Relaxed structures: Fe7Al2

Hydrostatic pressure was applied to Fe7Al2. The atoms and the lattice relaxed at each pressure.

Fe7Al2 (P-3m1), at 2.5 GPa, spin-polarized, relaxed in PBEsol (VASP):
{"group": "P-3m1", "cell": {"a": 3.99, "c": 7.298}, "sites": [["Al", "2d", "1/3", "2/3", 0.7748], ["Fe", "1a", 0, 0, 0], ["Fe", "2c", 0, 0, 0.3408], ["Fe", "2d", "1/3", "2/3", 0.1082], ["Fe", "2d", "1/3", "2/3", 0.4338]]}

Fe7Al2 (P-3m1), at 5 GPa, spin-polarized, relaxed in PBEsol (VASP):
{"group": "P-3m1", "cell": {"a": 3.971, "c": 7.266}, "sites": [["Al", "2d", "1/3", "2/3", 0.7751], ["Fe", "1a", 0, 0, 0], ["Fe", "2c", 0, 0, 0.3406], ["Fe", "2d", "1/3", "2/3", 0.1084], ["Fe", "2d", "1/3", "2/3", 0.4343]]}

Fe7Al2 (P-3m1), at 10 GPa, spin-polarized, relaxed in PBEsol (VASP) (doubtful):
{"group": "P-3m1", "cell": {"a": 3.935, "c": 7.206}, "sites": [["Al", "2d", "1/3", "2/3", 0.7758], ["Fe", "1a", 0, 0, 0], ["Fe", "2c", 0, 0, 0.3402], ["Fe", "2d", "1/3", "2/3", 0.109], ["Fe", "2d", "1/3", "2/3", 0.4354]]}
